Relaxed point defects in MgLu2Te4 (Fd-3m)

Each is one defect in a periodic cell, named by the atoms that it adds and removes. Nearby atoms may have rearranged, and its site needn't be the most stable one. Unless it was free, the lattice is the bulk crystal's, which may come from another functional.

One interstitial H atom (HLu16Mg8Te32, charge +1), relaxed in r2SCAN+rVV10:
57
Lattice="0 0 12.3134 0 -12.3134 0 12.3134 0 0" pbc="T T T"
Te 9.157 -12.23 0.04
Te 0.048 -3.128 0.039
Lu 6.148 -0.006 0
Te 6.142 -9.291 0.136
Te 2.996 -6.087 0.057
Mg 1.427 -10.854 1.398
Mg 7.678 -4.61 1.523
Te 6.214 -12.232 3.017
Te 9.209 -9.291 3.002
Te 3.08 -9.13 2.98
Te 0.073 -6.085 2.998
Te 2.999 -3.057 2.988
Lu 12.291 -3.068 3.049
Lu 9.231 -0.006 3.049
Lu 6.254 -9.241 3.144
Te 6.076 -6.234 3.125
Lu 3.078 -6.011 3.053
Te 9.283 -3.01 3.124
Te 12.243 -0.05 3.137
H 1.983 -9.298 4.334
Mg 10.777 -7.657 4.614
Mg 4.63 -1.519 4.624
Te 6.108 -9.156 6.117
Te 3.135 -6.237 6.053
Lu 6.161 -6.123 6.135
Lu 9.237 -3.055 6.138
Te 12.255 -3.012 6.065
Lu 0.006 -0.014 6.149
Te 9.314 -0.04 6.066
Te 3.027 -12.199 6.196
Te 0.121 -9.287 6.17
Te 9.168 -6.075 6.204
Te 6.218 -3.125 6.21
Lu 3.149 -9.214 6.371
Mg 7.706 -10.811 7.698
Mg 1.529 -4.629 7.665
Te 6.212 -6.074 9.147
Te 0.054 -12.237 9.153
Lu 12.282 -9.227 9.224
Lu 9.228 -6.132 9.22
Lu 6.153 -3.055 9.227
Te 9.163 -3.124 9.152
Lu 3.068 -0.029 9.219
Te 2.997 -9.304 9.282
Te 9.273 -9.155 9.269
Te 12.245 -6.219 9.277
Te 3.132 -3.025 9.267
Te 6.077 -0.044 9.302
Mg 4.65 -7.644 10.788
Mg 10.755 -1.524 10.753
Te 12.194 -9.149 12.222
Te 9.275 -6.21 12.236
Te 6.074 -3.012 12.243
Te 3.139 -0.068 12.22
Lu 9.187 -9.215 12.286
Lu 12.287 -6.134 12.292
Lu 3.062 -3.072 12.279
